Relaxed surfaces of Hf2GeSb (P63/mmc)

Miller indices refer to the conventional cell with roughly a = 3.9 Å, c = 13.2 Å. A slab's termination, or an adsorbate's site, needn't be the most stable one. Unless it was free, the lattice is the bulk crystal's, which may come from another functional.

A (10-10) slab (8 Ge, 16 Hf and 8 Sb atoms), relaxed in r2SCAN:
32
Lattice="3.9244 0 0 0 13.1892 0 0 0 29.7276" pbc="T T F"
Sb 1.962 3.297 7.438
Hf 0 1.631 8.84
Hf 0 4.963 8.84
Ge 1.962 0.018 9.698
Ge 1.962 6.576 9.698
Hf 0 7.861 11.024
Hf 0 11.923 11.024
Sb 0 3.297 11.096
Sb 1.962 9.892 11.788
Hf 1.962 1.441 12.149
Hf 1.962 5.153 12.149
Ge 0 0.044 13.266
Ge 0 6.551 13.266
Hf 1.962 8.082 14.217
Hf 1.962 11.702 14.217
Sb 1.962 3.297 14.388
Sb 0 9.892 15.34
Hf 0 1.487 15.51
Hf 0 5.107 15.51
Ge 1.962 6.638 16.462
Ge 1.962 13.145 16.462
Hf 0 8.036 17.579
Hf 0 11.748 17.579
Sb 0 3.297 17.939
Sb 1.962 9.892 18.632
Hf 1.962 1.266 18.703
Hf 1.962 5.329 18.703
Ge 0 6.613 20.03
Ge 0 13.171 20.03
Hf 1.962 8.226 20.887
Hf 1.962 11.558 20.887
Sb 0 9.892 22.29

A (10-12) slab (8 Ge, 16 Hf and 8 Sb atoms), relaxed in r2SCAN:
32
Lattice="3.9244 0 0 0 14.8377 0 0 0 27.405" pbc="T T F"
Hf 0 3.253 8.137
Sb 0 0.526 8.369
Ge 1.962 4.677 9
Ge 0 11.579 9.138
Hf 1.962 13.353 9.173
Sb 0 7.731 9.539
Hf 1.962 9.835 9.754
Hf 1.962 1.952 10.3
Hf 0 5.022 10.791
Sb 1.962 14.185 11.82
Hf 0 11.973 11.931
Ge 0 2.645 12.092
Ge 1.962 10.188 12.341
Hf 0 8.341 12.412
Sb 1.962 6.189 12.626
Hf 0 0.454 13.691
Hf 1.962 3.485 13.714
Sb 0 12.587 14.779
Hf 1.962 10.436 14.993
Ge 0 8.588 15.064
Ge 1.962 1.294 15.313
Hf 1.962 6.803 15.474
Sb 0 4.592 15.585
Hf 1.962 13.755 16.614
Hf 0 1.987 17.105
Hf 0 8.942 17.651
Sb 1.962 11.046 17.866
Hf 0 5.424 18.232
Ge 1.962 7.198 18.267
Ge 0 14.1 18.405
Sb 1.962 3.413 19.036
Hf 1.962 0.685 19.268

A (10-14) slab (10 Ge, 20 Hf and 10 Sb atoms), relaxed in r2SCAN:
40
Lattice="3.9244 0 0 0 18.9412 0 0 0 26.044" pbc="T T F"
Sb 0 5.164 7.36
Hf 0 2.298 8.017
Hf 1.962 7.241 8.136
Ge 0 9.144 8.129
Ge 0 18.605 8.116
Hf 1.962 10.892 8.703
Sb 0 13.168 8.812
Hf 0 16.083 9.04
Sb 1.962 2.812 9.922
Hf 1.962 18.817 10.034
Hf 0 4.92 10.349
Ge 1.962 6.716 10.679
Ge 1.962 16.206 10.717
Hf 0 8.528 10.89
Hf 1.962 13.549 11.125
Sb 1.962 10.642 11.467
Sb 0 0.363 12.233
Hf 0 16.39 12.493
Hf 1.962 2.465 12.795
Ge 0 4.305 13.022
Ge 0 13.776 13.022
Hf 1.962 6.146 13.249
Hf 0 11.162 13.551
Sb 0 8.248 13.811
Sb 1.962 16.91 14.576
Hf 1.962 14.002 14.919
Hf 0 0.083 15.154
Ge 1.962 11.346 15.327
Ge 1.962 1.894 15.365
Hf 0 3.691 15.695
Hf 1.962 8.734 16.01
Sb 1.962 5.799 16.122
Hf 0 11.469 17.004
Sb 0 14.383 17.232
Hf 1.962 16.66 17.341
Hf 1.962 1.37 17.907
Ge 0 8.946 17.928
Ge 0 18.407 17.915
Hf 0 6.312 18.027
Sb 0 3.446 18.684

A (10-13) slab (16 Ge, 32 Hf and 16 Sb atoms), relaxed in r2SCAN:
64
Lattice="7.8489 0 0 1.9622 16.6707 0 0 0 25.7555" pbc="T T F"
Ge 7.85 5.018 7.459
Sb 1.963 8.512 8.442
Sb 5.887 8.514 8.446
Hf 7.847 2.704 8.65
Hf 3.923 2.842 8.679
Ge 5.887 12.476 8.741
Ge 1.963 12.483 8.764
Sb 1.962 16.499 8.823
Sb 5.887 16.58 8.829
Hf 7.853 10.589 9.047
Hf 3.933 14.282 9.021
Hf 7.841 14.279 9.021
Hf 3.922 10.601 9.05
Hf 1.904 5.617 9.198
Hf 5.944 5.617 9.196
Ge 1.958 3.132 10.294
Ge 5.889 3.132 10.293
Hf 1.975 0.541 11.061
Hf 5.874 0.543 11.061
Sb 3.925 6.406 11.21
Sb 7.847 6.409 11.247
Hf 1.971 8.58 11.417
Hf 5.878 8.582 11.418
Hf 1.961 12.225 11.593
Hf 5.888 12.226 11.561
Ge 3.925 10.419 11.663
Ge 7.849 10.409 11.656
Sb 3.928 14.394 11.787
Sb 7.847 14.395 11.786
Hf 3.924 3.564 12.024
Hf 7.848 3.562 12.028
Ge 3.925 1.064 12.885
Ge 7.849 1.056 12.871
Hf 1.963 15.227 13.731
Hf 5.888 15.229 13.727
Sb 1.959 4.397 13.969
Sb 5.889 4.395 13.97
Ge 1.962 8.372 14.092
Ge 5.887 8.382 14.1
Hf 3.925 6.566 14.163
Hf 7.848 6.565 14.195
Hf 3.915 10.21 14.339
Hf 7.858 10.208 14.337
Sb 1.961 12.384 14.545
Sb 5.889 12.381 14.509
Hf 1.95 1.579 14.695
Hf 5.899 1.577 14.695
Ge 3.929 15.659 15.462
Ge 7.847 15.659 15.463
Hf 3.983 13.173 16.558
Hf 7.791 13.174 16.559
Hf 1.954 4.509 16.734
Hf 5.895 4.512 16.735
Hf 1.965 8.19 16.705
Hf 5.882 8.202 16.708
Sb 7.848 2.21 16.927
Sb 3.925 2.292 16.932
Ge 3.924 6.307 16.991
Ge 7.849 6.315 17.014
Hf 1.964 15.949 17.076
Hf 5.888 16.087 17.105
Sb 3.923 10.279 17.313
Sb 7.849 10.277 17.31
Ge 5.886 13.773 18.296

A (20-25) slab (16 Ge, 32 Hf and 16 Sb atoms), relaxed in r2SCAN with the first 25 atoms held:
64
Lattice="3.9244 0 0 1.9622 31.3782 0 0 0 27.0458" pbc="T T F"
Ge 3.924 25.856 11.38
Sb 3.924 21.857 11.499
Hf 1.962 24.025 11.548
Hf 1.962 16.027 11.786
Ge 3.924 1.863 12.094
Hf 3.924 19.077 12.403
Hf 3.924 11.079 12.641
Sb 1.962 13.246 12.69
Ge 1.962 9.247 12.809
Sb 1.962 5.248 12.928
Hf 3.924 7.415 12.976
Hf 1.962 30.795 13.214
Ge 3.924 16.631 13.523
Hf 1.962 2.467 13.832
Hf 3.924 25.848 14.07
Sb 1.962 28.015 14.118
Ge 1.962 24.016 14.237
Sb 1.962 20.017 14.356
Hf 3.924 22.184 14.405
Hf 3.924 14.186 14.643
Ge 1.962 0.022 14.951
Hf 1.962 17.236 15.26
Hf 1.962 9.238 15.498
Sb 3.924 11.405 15.547
Ge 3.924 7.406 15.666
Ge 3.924 20.116 7.813
Sb 3.924 0.045 8.118
Hf 3.924 2.773 8.205
Ge 1.962 27.542 8.37
Sb 1.962 23.656 8.503
Hf 3.924 29.306 8.584
Hf 3.924 25.735 8.8
Hf 3.924 17.911 9.128
Ge 1.962 4.109 9.188
Hf 1.962 20.908 9.455
Sb 3.924 15.089 9.618
Ge 3.924 11.088 9.806
Hf 1.962 12.895 9.948
Sb 3.924 7.141 9.999
Hf 1.962 1.255 10.242
Hf 1.962 9.245 10.221
Ge 1.962 18.495 10.727
Hf 3.924 4.329 10.989
Hf 1.962 27.664 11.213
Sb 3.924 29.858 11.301
Sb 3.924 3.423 15.748
Hf 1.962 5.619 15.837
Hf 3.924 28.926 16.065
Ge 1.962 14.826 16.274
Hf 3.924 0.651 16.794
Hf 1.962 23.979 16.829
Hf 1.962 20.29 17.106
Sb 3.924 26.099 17.051
Ge 3.924 22.118 17.24
Hf 1.962 12.458 17.428
Sb 3.924 18.047 17.465
Hf 3.924 15.148 17.929
Ge 1.962 29.18 17.866
Hf 3.924 7.613 18.24
Hf 3.924 4.03 18.457
Sb 1.962 9.749 18.515
Ge 1.962 5.804 18.687
Hf 3.924 30.544 18.821
Sb 1.962 1.895 18.917

A (10-13) slab (8 Ge, 16 Hf and 8 Sb atoms), relaxed in r2SCAN with the first 14 atoms held:
32
Lattice="3.9244 0 0 1.9622 16.6707 0 0 0 24.8493" pbc="T T F"
Sb 3.924 6.44 10.403
Hf 1.962 8.595 10.637
Ge 3.924 10.435 10.627
Hf 1.962 12.274 10.617
Sb 3.924 14.429 10.851
Hf 3.924 3.592 11.065
Ge 3.924 1.06 11.972
Hf 1.962 15.198 12.878
Sb 1.962 4.362 13.092
Hf 3.924 6.517 13.326
Ge 1.962 8.356 13.316
Hf 3.924 10.196 13.306
Sb 1.962 12.351 13.54
Hf 1.962 1.514 13.754
Sb 1.962 8.443 7.607
Hf 3.924 2.882 7.714
Ge 1.962 12.497 7.784
Sb 1.962 16.61 7.886
Hf 3.924 10.598 8.048
Hf 3.924 14.317 8.087
Hf 1.962 5.581 8.428
Ge 1.962 3.1 9.379
Hf 1.962 0.568 10.123
Ge 3.924 15.615 14.601
Hf 3.924 13.081 15.677
Hf 1.962 4.473 15.856
Hf 1.962 8.143 15.895
Sb 3.924 2.253 15.996
Ge 3.924 6.264 16.152
Hf 1.962 16.06 16.244
Sb 3.924 10.218 16.354
Ge 1.962 13.749 17.367

A (10-11) slab (8 Ge, 16 Hf and 8 Sb atoms), relaxed in r2SCAN with the first 15 atoms held:
32
Lattice="3.9244 0 0 1.9622 13.62 0 0 0 29.349" pbc="T T F"
Sb 1.962 8.165 11.976
Ge 3.924 4.69 12.25
Sb 1.962 1.214 12.524
Hf 1.962 12.762 13.16
Hf 1.962 5.81 13.709
Ge 3.924 11.076 13.895
Hf 3.924 2.721 14.082
Hf 1.962 9.39 14.631
Sb 3.924 7.317 15.267
Ge 1.962 3.842 15.541
Sb 3.924 0.366 15.815
Hf 3.924 11.914 16.451
Hf 3.924 4.962 17
Ge 1.962 10.228 17.187
Hf 1.962 1.873 17.373
Hf 3.924 4.4 8.257
Ge 1.962 5.976 8.807
Sb 3.924 1.775 9.005
Hf 3.924 13.503 10.114
Hf 3.924 6.584 10.518
Ge 1.962 11.767 10.471
Hf 1.962 3.58 10.63
Hf 3.924 10.246 11.469
Hf 3.924 8.592 17.885
Sb 1.962 6.526 18.434
Ge 3.924 2.948 18.935
Sb 3.924 13.133 19.206
Hf 1.962 11.05 19.636
Hf 1.962 4.318 20.161
Ge 3.924 9.39 20.582
Hf 1.962 7.594 21.026
Sb 3.924 5.612 21.931

A (20-23) slab (14 Ge, 28 Hf and 14 Sb atoms), relaxed in r2SCAN with the first 24 atoms held:
56
Lattice="3.9244 0 0 1.9622 28.2803 0 0 0 27.8066" pbc="T T F"
Ge 1.962 25.83 11.595
Hf 3.924 24.069 12.129
Sb 1.962 14.969 12.255
Hf 1.962 2.757 12.393
Hf 3.924 5.869 12.381
Ge 3.924 18.453 12.387
Sb 1.962 21.937 12.519
Hf 3.924 12.837 12.646
Ge 1.962 11.077 13.18
Hf 3.924 9.317 13.714
Sb 1.962 0.216 13.84
Ge 3.924 3.7 13.972
Hf 3.924 16.285 13.978
Hf 1.962 19.397 13.966
Sb 1.962 7.184 14.104
Hf 1.962 26.364 14.231
Ge 3.924 24.604 14.765
Hf 1.962 22.844 15.299
Sb 3.924 13.744 15.425
Hf 3.924 1.532 15.563
Hf 1.962 4.644 15.551
Ge 1.962 17.228 15.557
Sb 3.924 20.712 15.689
Hf 1.962 11.612 15.816
Sb 1.962 2.702 7.412
Hf 3.924 0.629 8.083
Ge 3.924 27.074 8.313
Hf 3.924 18.556 8.398
Sb 3.924 15.865 8.848
Ge 1.962 20.077 9.074
Hf 1.962 25.329 9.054
Hf 3.924 3.776 9.332
Sb 3.924 23.218 9.266
Hf 1.962 13.877 9.715
Ge 3.924 12.11 9.89
Ge 1.962 5.005 10.693
Hf 1.962 10.438 10.69
Hf 1.962 17.494 10.685
Sb 3.924 1.376 10.783
Hf 3.924 20.652 10.798
Sb 3.924 8.35 10.857
Hf 3.924 27.543 11.095
Ge 3.924 9.99 16.544
Hf 1.962 8.229 16.653
Hf 1.962 15.154 17.062
Sb 1.962 27.286 17.082
Ge 1.962 2.101 17.27
Hf 3.924 18.122 17.327
Hf 3.924 25.2 17.278
Sb 3.924 6.229 17.44
Hf 3.924 3.583 17.975
Ge 1.962 23.517 18.066
Hf 3.924 21.745 18.248
Ge 3.924 15.54 18.846
Sb 1.962 19.748 19.138
Hf 1.962 17.043 19.581

A (11-27) slab (16 Ge, 32 Hf and 16 Sb atoms), relaxed in r2SCAN with the first 24 atoms held:
64
Lattice="6.7973 0 0 3.3987 19.0426 0 0 0 25.5588" pbc="T T F"
Hf 2.266 2.741 10.95
Sb 1.133 5.436 10.924
Hf 2.266 8.131 10.898
Ge 3.399 0.321 11.263
Hf 7.93 11.554 11.629
Sb 9.063 14.249 11.603
Hf 7.93 16.945 11.577
Ge 6.797 9.135 11.943
Hf 5.664 1.325 12.309
Sb 4.532 4.021 12.283
Hf 5.664 6.716 12.257
Ge 3.399 17.949 12.623
Hf 4.532 15.53 12.936
Hf 4.532 10.139 12.988
Sb 5.664 12.834 12.962
Ge 3.399 7.72 13.302
Sb 1.133 2.605 13.642
Hf 2.266 5.301 13.616
Hf 5.664 18.952 13.668
Ge 6.797 16.533 13.982
Hf 7.93 8.723 14.347
Sb 2.266 11.419 14.321
Hf 7.93 14.114 14.295
Ge 6.797 6.304 14.661
Sb 5.535 18.546 7.325
Ge 3.366 13.397 7.702
Hf 1.304 2.181 7.828
Hf 4.279 15.879 7.864
Sb 8.037 8.314 8.006
Ge 3.563 3.263 8.305
Hf 2.212 5.565 8.428
Hf 2.156 11.011 8.405
Sb 8.824 17.14 8.754
Hf 4.349 0.759 8.918
Ge 6.693 11.973 9.085
Hf 8.022 14.267 9.055
Sb 4.593 6.86 9.421
Hf 5.694 4.12 9.622
Hf 5.819 9.476 9.588
Ge 6.715 1.706 9.934
Hf 4.481 18.356 10.128
Hf 4.496 12.947 10.192
Sb 5.699 15.639 10.226
Ge 3.47 10.511 10.587
Sb 4.505 1.21 15.014
Hf 5.718 3.894 15.068
Hf 9.116 17.551 15.105
Ge 3.478 15.142 15.334
Hf 4.426 7.348 15.636
Hf 4.504 12.684 15.747
Sb 5.614 9.946 15.823
Hf 2.186 2.57 16.187
Ge 3.517 4.86 16.155
Hf 5.855 16.107 16.33
Sb 4.758 18.758 16.477
Ge 6.721 13.632 16.825
Hf 1.269 5.821 16.862
Hf 8.011 11.267 16.892
Sb 2.204 8.489 17.198
Hf 5.914 0.97 17.388
Ge 6.843 3.442 17.545
Hf 8.941 14.736 17.531
Sb 8.003 17.422 17.925
Ge 3.222 12.415 18.07

A (0001) slab (4 Ge, 8 Hf and 4 Sb atoms), relaxed in r2SCAN:
16
Lattice="3.9244 0 0 0 6.7973 0 0 0 28.1892" pbc="T T F"
Sb 1.962 0.95 7.399
Hf 0 2.019 9.304
Hf 1.962 5.94 9.515
Ge 1.962 3.451 10.58
Ge 0 0.004 11.01
Hf 0 4.417 12.207
Hf 1.962 1.313 12.267
Sb 1.962 5.698 14.001
Sb 0 2.299 14.188
Hf 0 4.711 15.922
Hf 1.962 1.019 15.982
Ge 1.962 3.403 17.179
Ge 0 0.052 17.609
Hf 0 2.541 18.674
Hf 1.962 5.417 18.885
Sb 0 4.349 20.791

A (20-21) slab (14 Ge, 28 Hf and 14 Sb atoms), relaxed in r2SCAN with the first 26 atoms held:
56
Lattice="3.9244 0 0 1.9622 26.5964 0 0 0 29.0898" pbc="T T F"
Hf 1.962 13.795 12.084
Ge 3.924 5.672 12.18
Hf 3.924 24.146 12.275
Hf 1.962 17.46 12.556
Sb 1.962 2.257 12.882
Ge 3.924 12.212 13.022
Sb 1.962 22.168 13.163
Hf 1.962 6.964 13.488
Hf 3.924 0.279 13.769
Ge 3.924 18.753 13.865
Hf 1.962 10.63 13.961
Hf 3.924 3.945 14.242
Sb 1.962 15.338 14.567
Ge 3.924 25.293 14.708
Sb 3.924 8.653 14.848
Hf 1.962 20.046 15.174
Hf 3.924 13.36 15.455
Ge 1.962 5.238 15.55
Hf 1.962 23.711 15.646
Hf 3.924 17.026 15.927
Sb 3.924 1.823 16.253
Ge 1.962 11.778 16.393
Sb 3.924 21.734 16.534
Hf 3.924 6.53 16.859
Hf 3.924 26.441 17.14
Ge 1.962 18.319 17.236
Sb 1.962 16.268 7.708
Hf 3.924 4.903 8.236
Ge 1.962 6.532 8.589
Hf 3.924 14.407 8.86
Sb 3.924 2.396 9.318
Hf 3.924 17.747 9.325
Ge 1.962 12.683 9.488
Hf 3.924 7.337 10.223
Ge 1.962 19.268 10.371
Hf 1.962 0.655 10.648
Hf 3.924 11.223 10.641
Hf 1.962 4.384 10.695
Ge 1.962 25.557 11.173
Sb 1.962 9.184 11.34
Sb 3.924 15.764 11.307
Hf 3.924 20.377 11.858
Hf 3.924 10.244 17.29
Hf 1.962 3.626 17.56
Sb 3.924 14.913 18.043
Sb 1.962 8.258 18.082
Ge 1.962 24.922 18.25
Hf 3.924 19.728 18.43
Hf 1.962 12.895 18.721
Hf 3.924 23.18 18.901
Ge 3.924 4.745 19.04
Ge 3.924 11.366 19.866
Sb 1.962 21.271 20.007
Hf 1.962 6.281 20.073
Hf 1.962 9.639 20.521
Sb 3.924 7.782 21.669
